Relaxed surfaces of La3BiO6 (R-3)

Miller indices refer to the conventional cell with roughly a = 10.3 Å, c = 12.0 Å. A slab's termination, or an adsorbate's site, needn't be the most stable one. Unless it was free, the lattice is the bulk crystal's, which may come from another functional.

A (0001) slab (12 Bi, 36 La and 72 O atoms), relaxed in r2SCAN:
120
Lattice="10.2534 0 0 0 17.7594 0 0 0 27.5902" pbc="T T F"
Bi 10.244 0.003 7.615
O 8.546 0.205 8.783
O 0.999 1.355 8.803
O 0.657 16.218 8.819
O 9.065 4.324 9.104
O 1.939 5.649 9.069
O 9.511 7.676 9.09
O 4.017 13.318 9.164
O 6.956 14.65 9.186
O 4.349 16.531 9.183
La 5.991 0.47 9.289
La 2.538 3.439 9.334
La 1.696 13.84 9.332
O 5.822 7.049 9.37
O 6.31 10.415 9.356
La 6.788 5.003 9.512
O 3.177 9.171 9.457
La 7.611 12.261 9.469
La 0.912 9.371 9.597
O 3.928 1.51 9.891
O 9.631 13.644 9.943
O 6.897 2.567 10.105
Bi 10.238 5.95 10.111
La 9.247 2.297 10.23
La 3.631 6.995 10.222
La 7.472 8.539 10.2
La 2.456 17.456 10.248
La 4.236 11.092 10.258
O 1.748 11.667 10.262
Bi 5.122 14.766 10.251
La 8.742 15.777 10.254
O 4.436 4.523 10.383
O 9.117 10.517 10.383
O 1.049 3.337 10.956
O 2.357 15.14 10.99
O 6.767 17.039 10.984
O 7.907 6.165 11.078
O 1.346 7.787 11.141
O 6.161 12.66 11.143
Bi 5.099 2.892 11.825
Bi 10.248 11.918 11.827
O 9.325 1.85 12.6
O 3.871 7.231 12.632
O 7.209 8.626 12.624
O 9.066 16.01 12.608
O 2.057 17.622 12.584
O 4.307 10.843 12.664
O 0.658 10.239 13.145
O 6.196 4.295 13.152
O 3.382 3.163 13.293
La 0.971 3.483 13.263
La 7.691 6.277 13.34
La 2.53 15.175 13.318
La 6.724 16.885 13.304
La 1.609 7.941 13.397
La 6.105 12.405 13.428
O 8.497 12.133 13.464
O 1.118 13.267 13.51
O 5.8 1.301 13.608
Bi 0 0 13.795
Bi 5.127 8.88 13.795
O 4.454 16.459 13.983
O 9.135 4.492 14.08
O 1.756 5.627 14.127
La 4.148 5.354 14.162
La 8.644 9.818 14.193
La 3.529 0.874 14.286
La 7.723 2.585 14.272
La 2.562 11.483 14.25
La 9.283 14.276 14.327
O 6.871 14.597 14.297
O 9.596 7.52 14.446
O 4.057 13.464 14.438
O 5.947 6.916 14.926
O 8.196 0.138 15.006
O 1.187 1.749 14.982
O 3.044 9.133 14.966
O 6.382 10.529 14.958
O 0.929 15.909 14.99
Bi 0.006 5.842 15.763
Bi 5.155 14.867 15.766
O 4.093 5.099 16.447
O 8.908 9.973 16.449
O 2.346 11.595 16.512
O 3.487 0.72 16.606
O 7.896 2.62 16.601
O 9.204 14.423 16.634
O 1.137 7.243 17.207
O 5.817 13.237 17.207
La 7.797 0.303 17.342
La 1.511 1.983 17.336
Bi 5.131 2.994 17.34
O 8.506 6.092 17.328
La 6.017 6.668 17.333
La 2.781 9.22 17.391
La 6.623 10.764 17.368
La 1.006 15.463 17.361
Bi 0.015 11.81 17.479
O 3.357 15.192 17.485
O 0.622 4.115 17.647
O 6.325 16.249 17.699
La 9.342 8.389 17.993
La 2.642 5.498 18.121
O 7.076 8.588 18.133
La 3.465 12.757 18.078
O 3.943 7.344 18.234
O 4.431 10.711 18.22
La 8.558 3.919 18.258
La 7.715 14.321 18.257
La 4.262 17.29 18.302
O 5.904 1.228 18.407
O 3.298 3.109 18.404
O 6.237 4.442 18.426
O 0.742 10.083 18.501
O 8.314 12.11 18.521
O 1.188 13.436 18.486
O 9.597 1.542 18.771
O 9.255 16.405 18.787
O 1.707 17.555 18.807
Bi 0.009 17.756 19.975

A (11-23) slab (8 Bi, 24 La and 48 O atoms), relaxed in r2SCAN with the first 30 atoms held:
80
Lattice="7.1352 0 0 0.2319 16.1593 0 0 0 27.9513" pbc="T T F"
O 6.584 3.778 11.822
O 6.251 15.248 11.86
O 3.87 1.209 12.042
La 1.447 5.185 12.075
O 4.661 12.58 12.124
La 3.841 14.894 12.238
La 6.339 1.404 12.442
Bi 6.903 13.118 12.66
La 7.235 8.673 12.877
La 2.831 11.342 13.081
La 4.992 4.891 13.245
O 2.011 13.655 13.195
O 2.569 8.868 13.277
O 6.991 6.299 13.497
O 0.42 10.987 13.459
O 2.678 4.171 13.84
O 0.852 1.005 14.111
Bi 3.104 1.838 14.232
O 5.356 2.671 14.354
O 3.761 15.664 14.624
O 6.019 8.848 15.006
O 6.584 13.537 14.968
O 3.87 10.968 15.188
La 1.447 14.944 15.22
O 4.429 6.18 15.27
La 3.609 8.493 15.384
La 6.339 11.163 15.587
Bi 6.671 6.717 15.805
La 7.004 2.272 16.023
La 2.599 4.941 16.227
O 1.205 13.843 8.105
Bi 3.346 14.654 8.237
O 6.893 10.2 8.783
O 3.865 12.715 8.791
La 1.51 11.734 8.977
O 4.19 7.603 9.064
O 4.97 15.918 9.108
La 3.93 5.26 9.341
O 6.265 5.547 9.342
La 6.523 7.924 9.346
O 4.712 3.058 9.487
Bi 6.896 3.417 9.55
La 7.129 15.201 9.627
La 3.027 1.571 9.983
O 2.01 3.948 10.107
La 5.202 11.309 10.073
O 2.552 15.279 10.152
O 0.439 1.315 10.397
O 7.151 12.702 10.428
O 2.878 10.55 10.697
O 1.091 7.472 10.991
Bi 3.307 8.325 11.047
O 5.61 9.084 11.238
O 3.738 5.864 11.585
O 2.311 2.453 16.391
O 1.746 7.208 16.397
La 5.028 14.622 16.407
O 0.108 4.571 16.678
O 7.038 16.114 16.897
O 2.712 14.062 16.954
O 0.803 10.761 17.284
Bi 3.084 11.575 17.337
O 5.321 12.414 17.512
O 3.536 9.378 17.692
O 5.815 2.428 18.147
O 3.744 4.371 18.203
La 3.373 1.932 18.327
O 6.204 7.006 18.415
O 4.509 15.881 18.419
La 1.173 8.534 18.527
La 5.905 4.687 18.583
Bi 6.577 0.239 19.037
La 7.074 11.974 19.131
O 1.617 0.717 19.206
La 2.611 14.561 19.212
O 0.266 14.347 19.321
O 2.304 12.264 19.401
La 4.693 8.505 19.473
O 6.582 9.807 19.754
O 2.635 7.904 20

A (12-32) slab (8 Bi, 24 La and 48 O atoms), relaxed in r2SCAN:
80
Lattice="9.9254 0 0 -0.3334 12.4873 0 0 0 26.9562" pbc="T T F"
La 0.642 6.868 8.045
O 0.145 4.788 8.338
La 7.927 0.388 8.474
O 8.924 10.944 8.649
O 6.138 1.675 8.901
O 2.549 0.965 8.985
Bi 4.097 12.367 9.065
La 1.443 2.989 9.181
O 8.8 7.309 9.249
Bi 4.545 6.22 9.295
La 7.334 9.211 9.329
O 2.155 7.072 9.543
O 5.245 8.231 9.482
O 6.322 11.349 9.639
O 9.57 1.341 9.692
O 6.267 4.994 9.723
O 2.855 10.689 9.701
O 3.336 4.021 9.999
La 0.79 11.772 10.023
La 8.418 5.119 10.373
La 5.393 2.957 10.659
La 2.978 8.785 10.994
O 4.683 0.468 11.124
O 0.525 3.865 11.197
O 4.31 6.51 11.401
O 7.388 9.262 11.655
O 0.783 9.98 11.662
O 7.506 3.282 11.849
La 2.441 5.089 11.991
La 6.098 11.301 11.992
Bi 9.342 1.968 12.084
Bi 9.535 8.178 12.06
O 1.392 0.412 12.238
O 7.916 6.201 12.453
O 1.61 7.259 12.618
O 4.511 9.532 12.653
La 5.99 7.56 12.844
O 4.092 3.255 12.856
O 8.028 12.362 12.896
La 3.459 0.847 13.233
La 0.17 11.216 13.723
La 7.564 4.504 14.112
O 9.462 8.808 14.1
O 5.194 12.188 14.06
O 9.043 2.531 14.304
O 2.02 4.804 14.339
O 5.638 5.862 14.503
O 2.237 11.651 14.718
Bi 4.02 3.885 14.896
Bi 4.213 10.095 14.872
La 7.457 0.762 14.964
La 1.188 6.974 14.966
O 6.048 8.781 15.107
O 2.846 2.084 15.294
O 6.166 2.801 15.301
O 9.245 5.554 15.555
O 3.104 8.198 15.759
O 8.872 11.595 15.832
La 0.651 3.278 15.962
La 8.162 9.106 16.297
La 5.137 6.944 16.583
La 2.839 0.291 16.933
O 0.293 8.042 16.957
O 7.287 7.069 17.234
O 7.233 0.714 17.317
O 0.774 1.374 17.255
O 3.985 10.722 17.264
O 1.474 4.991 17.414
O 8.31 3.832 17.474
La 6.221 2.852 17.627
O 4.754 4.754 17.707
Bi 9.01 5.843 17.661
La 2.186 9.074 17.775
Bi 9.124 12.183 17.891
O 1.08 11.098 17.971
O 7.417 10.388 18.055
O 4.63 1.119 18.307
La 5.628 11.675 18.482
O 3.484 7.275 18.619
La 2.988 5.195 18.911

A (21-34) slab (10 Bi, 30 La and 60 O atoms), relaxed in r2SCAN:
100
Lattice="7.1352 0 0 0.4638 22.7778 0 0 0 25.775" pbc="T T F"
O 6.412 12.168 7.724
La 5.044 10.278 7.946
O 4.814 18.108 8.174
O 1.205 6.171 8.33
La 0.482 13.923 8.256
Bi 6.987 18.551 8.369
O 6.387 20.654 8.383
Bi 3.198 6.936 8.462
O 2.971 9.731 8.5
La 4.059 20.371 8.526
O 2.758 14.304 8.647
O 6.715 2.457 8.677
O 4.344 22.733 8.663
O 5.613 8.29 8.817
La 3.036 16.709 8.811
La 6.258 0.179 8.95
O 3.7 4.899 8.915
O 0.578 16.249 8.888
La 1.369 3.908 9.037
O 2.154 18.963 9.11
La 5.014 3.461 10.102
La 7.136 7.29 10.067
O 4.832 11.215 10.205
O 6.392 13.925 10.277
O 7.005 4.787 10.541
O 2.673 7.371 10.483
La 3.952 13.487 10.476
O 6.75 18.587 10.534
O 1.223 22.25 10.537
O 2.67 2.595 10.611
Bi 6.994 11.586 10.623
Bi 3.116 0.399 10.73
O 4.129 16.007 10.677
La 2.884 9.869 10.768
O 3.912 20.583 10.815
O 5.324 1.09 10.971
La 6.584 16.158 11.029
O 0.463 9.463 11.183
La 1.603 19.953 11.229
O 2.114 12.191 11.295
O 4.434 4.415 12.31
O 6.014 7.093 12.329
La 5.147 19.428 12.413
La 7.03 0.552 12.582
La 3.615 6.702 12.611
O 3.941 9.077 12.743
O 6.605 11.832 12.721
O 1.076 15.495 12.666
O 2.855 18.634 12.816
Bi 6.671 4.916 12.887
Bi 3.336 16.304 12.887
O 2.266 0.755 13.032
O 3.817 13.975 12.959
O 5.595 17.114 13.109
O 7.201 20.777 13.054
La 2.593 3.129 13.164
La 6.313 9.279 13.193
O 0.194 2.738 13.446
La 1.524 13.181 13.362
O 1.774 5.416 13.465
La 5.069 12.656 14.546
O 4.557 20.418 14.48
O 5.745 0.369 14.592
La 7.222 16.451 14.746
O 0.884 8.741 14.804
Bi 3.092 9.432 15.045
O 2.759 12.026 14.96
La 3.788 22.74 15.007
O 2.542 16.602 15.098
O 6.338 5.044 15.234
O 3.538 7.237 15.164
O 5.448 10.358 15.238
O 7.057 14.022 15.241
Bi 6.813 21.023 15.152
O 3.534 2.46 15.292
La 2.72 19.122 15.299
O 7.414 18.684 15.498
O 1.839 21.394 15.57
La 6.207 2.541 15.708
La 1.194 6.371 15.673
La 4.838 5.923 16.738
O 4.517 13.646 16.665
La 7.085 9.652 16.825
O 2.508 4.932 16.86
O 6.093 16.36 16.887
O 0.594 1.541 16.958
La 3.636 15.9 16.964
O 6.628 7.374 17.098
O 2.328 9.876 17.112
O 3.913 18.305 17.128
La 2.612 12.238 17.249
O 3.237 0.1 17.275
Bi 3.01 2.895 17.313
O 5.003 3.66 17.445
O 0.284 11.955 17.392
Bi 6.819 14.058 17.406
La 6.189 18.686 17.519
O 1.858 14.501 17.601
La 1.627 22.331 17.829
O 7.395 20.441 18.051

A (31-42) slab (10 Bi, 30 La and 60 O atoms), relaxed in r2SCAN:
100
Lattice="7.1352 0 0 -0.9276 22.3232 0 0 0 27.5073" pbc="T T F"
La 0.751 20.394 8.029
O 2.534 0.019 8.696
La 2.57 2.267 8.84
O 1.542 18.557 8.807
O 5.285 6.924 8.93
O 0.421 2.787 9.13
O 2.321 8.672 9.214
Bi 6.236 17.417 9.155
O 6.097 20.026 9.159
Bi 3.15 6.623 9.307
La -0.126 8.416 9.402
O 3.929 4.111 9.489
La 6.287 4.708 9.508
O 5.814 10.439 9.533
O -0.448 15.308 9.476
O 3.25 13.037 9.596
La 3.435 10.7 9.815
O 4.351 17.003 10.036
O 0.755 6.275 10.232
La 1.087 13.707 10.229
La 4.615 14.682 10.638
La 2.275 17.726 10.82
O 5.438 0.083 11.075
O 2.487 2.032 11.134
O 1.413 11.371 11.12
O -0.234 17.904 11.105
La 0.027 1.529 11.318
O 3.497 6.525 11.423
O 2.281 15.226 11.398
La 5.574 20.199 11.407
Bi 2.432 21.945 11.394
O 5.984 3.714 11.553
O 6.253 13.238 11.616
O -0.303 8.58 11.713
Bi 6.433 10.981 11.655
O 3.11 19.815 11.652
La 3.563 3.966 11.91
O 4.027 10.176 11.99
O 0.002 21.766 12.292
La 1.223 6.96 12.514
La 4.795 8.089 12.973
O 4.889 15.435 13.011
O 1.805 4.757 13.351
La 2.343 11.024 13.429
La -0.594 17.054 13.394
O 1.869 17.543 13.38
O 5.265 19.073 13.54
O 2.737 22.071 13.586
O 6.313 6.403 13.75
O 7.029 1.792 13.757
Bi 6.671 4.097 13.754
Bi 2.64 15.259 13.754
O 2.543 8.447 13.921
O 0.015 11.445 13.968
O 3.411 12.975 14.127
La 5.874 13.464 14.114
La 2.938 19.494 14.078
O 4.403 3.437 14.156
La 1.413 0.105 14.535
O 0.391 15.082 14.496
La 4.985 1.234 14.993
O 5.278 8.752 15.216
O 1.253 20.342 15.518
La 2.644 4.229 15.597
O 5.583 21.937 15.794
O 2.17 10.702 15.856
O 6.162 17.279 15.891
Bi 5.983 19.537 15.852
O 0.223 4.481 15.954
O 2.711 1.67 16.084
Bi 2.848 8.572 16.113
La -0.294 10.319 16.1
O 2.999 15.292 16.11
La 6.18 6.665 16.19
O 3.72 6.163 16.373
O 0.77 8.112 16.432
O 5.514 12.614 16.402
O 3.867 19.147 16.387
La 3.005 12.792 16.688
La 0.665 15.836 16.869
O 5.452 1.919 17.276
La 4.194 16.811 17.278
O 0.929 13.515 17.471
La 1.845 19.817 17.692
O 2.03 17.481 17.911
La -0.079 3.486 17.999
O 2.279 4.084 18.019
O 5.728 15.209 18.031
O -0.534 20.079 17.974
La 5.407 22.102 18.106
Bi 3.058 1.572 18.2
O 6.318 10.491 18.348
O 2.959 21.846 18.293
O 5.787 5.408 18.378
Bi 6.179 13.101 18.352
O 0.923 1.271 18.577
La 3.638 5.927 18.667
O 3.738 11.961 18.7
O 3.673 8.176 18.811
La 4.529 10.124 19.478

A (22-43) slab (10 Bi, 30 La and 60 O atoms), relaxed in r2SCAN with the first 39 atoms held:
100
Lattice="9.9254 0 0 4.6293 16.9513 0 0 0 26.9493" pbc="T T F"
O 5.679 3.261 11.406
Bi 4.296 1.342 11.505
La 10.06 8.715 11.509
La 3.161 10.921 11.501
O 7.542 16.374 11.603
O 9.498 6.329 11.68
O 6.377 0.245 11.768
La 11.055 4.446 12.012
O 5.197 9.598 12.131
La 0.887 0.639 12.277
O 9.337 2.65 12.354
O 6.054 6.054 12.502
Bi 4.129 7.492 12.582
O 12.13 8.93 12.663
O 8.847 12.334 12.811
La 7.371 14.345 12.888
O 3.061 5.386 13.034
La 7.129 10.538 13.153
O 11.807 14.74 13.396
O 8.686 8.655 13.484
O 5.345 15.561 13.562
La 5.098 4.063 13.664
La 8.123 6.269 13.656
Bi 3.962 13.642 13.66
O 4.535 1.678 13.836
O 12.505 11.723 13.759
O 6.044 12.544 13.924
La 10.721 16.746 14.167
O 10.16 4.947 14.287
La 10.479 12.939 14.433
O 9.003 14.95 14.51
O 1.092 1.403 14.658
Bi 9.092 2.841 14.738
O 7.167 4.278 14.818
O 3.884 7.682 14.966
La 12.334 9.694 15.043
O 8.024 0.734 15.189
La 2.166 5.887 15.309
O 6.844 10.088 15.552
Bi 14.269 16.702 8.382
O 0.888 1.513 8.461
O 6.006 15.42 8.497
O 4.06 4.803 8.658
La 2.682 6.608 8.826
La 2.583 2.805 8.949
O 13.192 14.663 9.05
O 4.07 0.938 9.266
Bi 9.159 6.05 9.436
O 10.769 7.767 9.504
La 5.044 13.331 9.467
La 8.099 15.635 9.484
O 7.299 7.169 9.576
O 4.679 10.998 9.578
O 1.434 4.878 9.711
O 7.94 4.228 9.856
La 6.075 9.172 9.953
La 5.838 5.308 10.131
O 4.319 7.389 10.225
O 9.898 14.295 10.411
O 9.147 0.134 10.486
Bi 9.13 12.186 10.594
O 7.056 13.653 10.641
La 7.743 2.158 10.796
O 10.885 11.016 10.937
La 12.002 15.132 10.948
O 7.954 10.073 10.973
O 2.228 2.449 11.324
O 3.846 13.32 11.539
O 10.362 10.925 15.735
Bi 8.881 9.045 15.799
La 3.162 1.552 15.866
O 3.837 4.147 15.853
O 7.554 7.121 15.893
La 4.735 16.304 15.876
O 10.98 7.842 16.127
La 5.777 12.081 16.261
O 5.223 0.256 16.391
O 4.334 13.945 16.428
O 6.934 16.318 16.417
La 5.438 8.266 16.507
O 4.169 10.235 16.531
O 10.756 13.77 16.609
Bi 8.677 15.079 16.718
O 7.833 12.971 16.999
O 8.878 3.006 17.112
La 7.32 5.07 17.157
La 7.104 1.23 17.356
O 5.27 6.195 17.624
O 1.838 5.51 17.697
O 2.38 2.581 17.818
O 13.047 16.379 17.838
O 5.933 3.239 17.862
La 9.749 11.734 17.905
Bi 4.082 4.36 17.984
La 12.526 14.097 17.982
O 9.267 9.341 18.142
La 10.466 7.421 18.351
La 10.534 3.711 18.473
O 9.121 5.657 18.622
O 11.376 12.525 19.089

A (02-21) slab (6 Bi, 18 La and 36 O atoms), relaxed in r2SCAN with the first 26 atoms held:
60
Lattice="9.9254 0 0 -4.6293 8.7797 0 0 0 28.6631" pbc="T T F"
La 5.764 1.386 11.982
La 1.796 3.081 12.046
O 2.081 5.521 12.036
O -0.239 8.214 12.296
O 7.834 0.293 12.411
La 6.516 5.096 12.519
O 0.901 0.941 12.967
Bi 0 5.987 13.064
O 3.728 2.254 13.162
La 3.409 6.878 13.609
O 6.721 2.902 13.718
O 0.239 3.761 13.833
La 2.833 0.114 14.082
La 8.79 1.809 14.147
O -2.081 6.453 14.092
O 5.041 5.4 14.509
O 1.383 6.446 14.931
Bi 4.796 3.094 15.145
O 3.58 8.522 15.36
O 4.551 0.789 15.781
La 0.802 4.379 16.144
La -3.166 6.074 16.208
O -2.882 8.515 16.198
O -0.573 2.427 16.457
O 2.871 3.286 16.572
La 1.554 8.09 16.681
La -3.665 7.027 8.046
La 6.882 0.134 8.144
O 7.273 2.352 8.099
O -1.73 5.992 8.399
O 5.095 5.22 8.532
Bi 4.951 3.042 8.94
O 4.197 8.048 8.889
O 1.429 6.931 8.969
La -1.523 3.829 9.413
O 5.273 0.784 9.71
O -2.861 8.328 9.719
La 3.272 5.906 10.005
La -0.661 7.465 9.981
O 3.295 3.521 10.221
O 0.012 2.415 10.545
O 6.27 3.424 10.625
Bi -0.05 0.229 10.925
O -1.337 5.414 11.29
O 4.887 6.525 11.741
Bi 9.505 0.047 17.265
O 5.899 3.924 17.284
O -1.192 5.264 17.462
O 4.889 6.652 17.604
La 3.034 1.029 17.735
O 7.463 0.677 18.13
O 1.627 5.782 18.07
La 7.856 2.922 18.167
La 3.842 4.7 18.232
O -0.281 8.008 18.331
Bi -0.18 6.061 19.13
O 1.136 0.788 19.156
O 3.098 2.929 19.583
O -0.443 3.59 19.77
La 1.204 2.375 20.54

A (3-1-21) slab (8 Bi, 24 La and 48 O atoms), relaxed in r2SCAN with the first 31 atoms held:
80
Lattice="7.1352 0 0 0.6957 15.7307 0 0 0 28.2783" pbc="T T F"
O 6.283 14.788 11.895
O 5.125 9.805 12.02
La 1.679 2.39 12.538
O 4.334 6.386 12.569
La 0.796 13.214 12.578
O 2.91 0.369 12.787
O 3.993 3.298 12.756
Bi 7.367 9.699 12.772
La 5.224 1.278 13.005
La 6.803 6.184 12.965
O 3.265 13.012 12.974
O 2.474 9.594 13.523
O 1.316 4.61 13.648
La 4.304 11.102 13.939
O 6.715 11.618 13.996
O 0.087 1.921 14.282
Bi 3.568 5.012 14.387
O 7.048 8.104 14.492
O 1.116 14.138 14.778
La 3.526 14.653 14.835
O 5.82 5.415 15.126
O 4.661 0.431 15.251
La 0.332 3.841 15.809
La 1.911 8.747 15.769
O 4.566 12.744 15.801
Bi 6.903 0.326 16.003
O 3.142 6.727 16.018
O 4.225 9.656 15.987
O 2.801 3.639 16.205
La 5.456 7.635 16.236
La 7.035 12.541 16.196
O 0.75 4.973 8.131
Bi 3.917 8.022 8.145
O 7.406 11.358 8.288
O 0.827 1.365 8.426
La 3.113 1.858 8.572
O 4.819 3.381 8.904
O 5.808 8.213 8.892
Bi 7.135 3.368 9.288
O 3.374 9.639 9.331
La 2.106 11.818 9.343
La 0.516 6.771 9.377
O 4.246 0.136 9.456
O 3.146 6.769 9.63
La 5.826 10.736 9.686
O 4.439 12.531 9.845
La 7.328 15.671 9.782
O 2.289 3.163 10.323
O 1.683 13.958 10.383
La 4.097 4.689 10.66
O 6.483 5.306 10.763
Bi 4.109 14.363 11.044
O 0.695 11.22 11.131
O 6.873 1.618 11.359
O 0.976 7.711 11.576
La 3.347 8.311 11.648
O 1.968 0.353 16.746
O 1.198 10.734 16.87
La 3.858 1.846 17.055
O 6.306 2.217 17.189
O 0.359 7.938 17.725
Bi 3.936 11.645 17.81
O 7.461 14.315 17.829
La 3.018 5.332 18.08
O 0.657 4.555 18.242
O 6 11.703 18.424
O 4.795 6.957 18.493
O 4.361 3.586 18.822
La 2.327 15.269 18.901
O 3.824 0.486 19.028
La 0.548 10.099 18.981
O 3.749 13.461 19.082
La 6.403 2.884 19.319
Bi 7.139 6.72 19.435
O 2.888 10.113 19.445
La 5.903 14.588 19.445
O 2.147 6.909 19.82
O 6.909 0.591 19.94
La 3.985 8.322 20.111
O 6.375 8.636 20.319

A (3-1-24) slab (10 Bi, 30 La and 60 O atoms), relaxed in r2SCAN:
100
Lattice="7.1352 0 0 -0.4638 22.7778 0 0 0 26.8651" pbc="T T F"
O 4.714 7.817 8.054
O 4.182 0.03 8.154
La 6.513 0.474 8.311
La 4.536 10.114 8.387
La 2.851 6.265 8.565
O 5.72 2.537 8.774
O 0.623 6.015 8.794
Bi 3.516 1.953 8.921
O 4.61 12.47 9.028
Bi 6.487 13.645 8.965
O 3.134 18.439 9.137
O 1.573 14.662 9.337
O 1.175 1.438 9.44
O 2.637 10.124 9.49
La 1.35 16.96 9.622
La 3.454 20.771 9.599
O 5.76 21.489 9.61
O 2.693 4.39 9.937
La 6.223 7.317 9.929
La 0.26 3.77 9.95
O 5.847 15.25 10.118
O 6.723 18.279 10.101
O 5.71 9.599 10.213
La 2.606 12.81 10.31
O 3.653 7.113 10.456
La 4.706 17.328 10.613
O 0.022 12.665 10.696
O 3.829 1.181 10.818
O 6.038 5.327 11.297
Bi 6.555 20.288 11.318
O 1.909 21.115 11.277
Bi 2.999 9.057 11.41
O 4.462 19.598 11.502
O 1.001 8.336 11.629
O 2.403 17.179 11.668
La 1.55 0.613 11.752
O -0.035 2.468 12.014
La 3.617 5.318 11.981
La -0.196 10.518 11.995
O 2.081 11.194 12.185
O 3.589 13.81 12.183
La 6.037 14.171 12.39
O 6.263 22.205 12.744
La 5.1 1.247 12.813
O 5.162 16.402 12.943
La 2.475 19.336 12.906
O 3.389 7.426 13.297
O 5.646 12.05 13.347
Bi 6.671 4.316 13.433
O 1.719 5.066 13.381
Bi 2.872 15.704 13.433
O 4.489 3.566 13.484
O 0.098 19.359 13.518
O 2.818 1.205 13.568
O 0.582 15.007 13.922
La 3.269 12.073 13.959
La 1.107 7.384 14.053
O 6.616 9.204 14.122
La -0.293 17.238 14.475
O 2.154 17.599 14.682
O 3.663 20.215 14.68
La 2.591 3.313 14.885
O 6.242 6.163 14.851
La 5.94 20.891 14.87
La 4.658 8.018 15.114
O 5.207 0.295 15.236
O 3.341 14.23 15.198
O 1.282 11.811 15.363
Bi 6.324 11.121 15.547
Bi 2.745 22.352 15.455
O 0.169 3.304 15.568
O 3.835 10.293 15.588
O 2.378 7.45 16.047
O 5.722 18.743 16.169
La 1.038 14.081 16.252
O 2.554 1.518 16.409
La 3.138 18.599 16.555
O -0.103 16.159 16.747
O 0.034 21.81 16.652
O 6.156 13.129 16.764
La -0.016 1.315 16.936
O 3.514 4.241 16.928
La 5.948 4.861 16.915
La 4.394 14.448 17.243
O -0.016 9.92 17.255
La 2.289 10.638 17.266
O 5.033 7.193 17.425
O 3.106 21.285 17.375
O 4.171 16.747 17.528
O 2.61 12.97 17.729
O 1.134 18.939 17.837
Bi 2.691 6.678 17.944
Bi 6.392 17.764 17.9
O 5.584 2.616 18.071
O 0.487 6.094 18.091
La 3.357 2.366 18.3
La 1.208 21.295 18.478
La 6.83 8.157 18.554
O 2.026 8.601 18.711
O 1.494 0.815 18.811

A (2-1-13) slab (8 Bi, 24 La and 48 O atoms), relaxed in r2SCAN with the first 31 atoms held:
80
Lattice="7.1352 0 0 -0.2319 16.1593 0 0 0 28.2344" pbc="T T F"
La 1.215 6.019 12.098
O 5.787 10.705 12.338
O 5.124 15.068 12.271
La 2.599 1.846 12.465
O 6.759 7.754 12.602
O 6.352 4.729 12.715
Bi 2.872 14.321 12.659
La 3.377 10.637 12.852
O 0.188 1.779 12.979
O 0.62 13.575 13.047
La 4.76 6.464 13.219
La 6.772 15.72 13.859
O 2.446 6.228 14.123
O 4.197 8.693 14.111
O 2.105 16.111 14.069
Bi 6.44 9.442 14.232
O 3.298 12.656 14.34
O 3.638 2.773 14.394
O 1.547 10.191 14.352
La 6.107 3.164 14.604
La 0.984 12.42 15.244
O 5.124 5.309 15.417
O 5.787 0.946 15.484
La 2.367 8.246 15.611
O 6.527 14.154 15.748
Bi 2.872 4.562 15.804
O 6.12 11.13 15.861
La 3.377 0.878 15.998
O -0.043 8.179 16.125
O 0.62 3.816 16.192
La 4.528 12.864 16.365
Bi 6.413 12.731 8.023
O 4.586 11.847 8.282
O 3.743 5.923 8.466
La 6.116 6.296 8.573
O 1.729 13.824 8.626
O 3.285 1.351 8.714
La 1.266 15.969 9.027
O 5.813 4.256 9.332
La 3.537 3.618 9.401
O 5.297 8.213 9.424
La 2.633 11.903 9.378
O 6.016 14.326 9.353
Bi 3.126 7.714 9.48
O 0.054 11.564 9.61
O 6.888 1.141 9.699
O 0.745 7.041 9.909
La 4.878 0.088 10.026
La 6.996 9.297 10.685
O 2.165 9.956 10.939
Bi 6.684 2.973 10.991
O 2.381 15.947 11.086
O 4.596 2.25 11.168
O 2.04 3.823 11.167
O 3.416 6.782 11.318
O 3.677 12.586 11.347
La 6.079 12.934 11.431
La 6.694 6.011 17.017
O 2.081 6.356 17.188
O 3.781 15.002 17.233
O 2.222 12.385 17.393
O 3.372 2.792 17.499
Bi 6.2 15.956 17.474
O 1.464 0.434 17.571
O 3.248 9.219 17.64
La 5.772 9.546 17.684
La 1.035 2.87 18.327
O 5.274 7.297 18.437
O 4.816 11.684 18.601
La 2.038 14.508 18.666
O 6.526 4.432 18.795
O 6.863 14.218 18.836
O 6.295 1.601 18.947
Bi 2.553 10.971 18.974
La 3.187 6.917 19.051
O 0.324 10.466 19.056
La 4.722 3.278 19.318
O 3.057 4.794 19.727
La 6.602 12.362 19.969
O 1.739 12.816 20.226
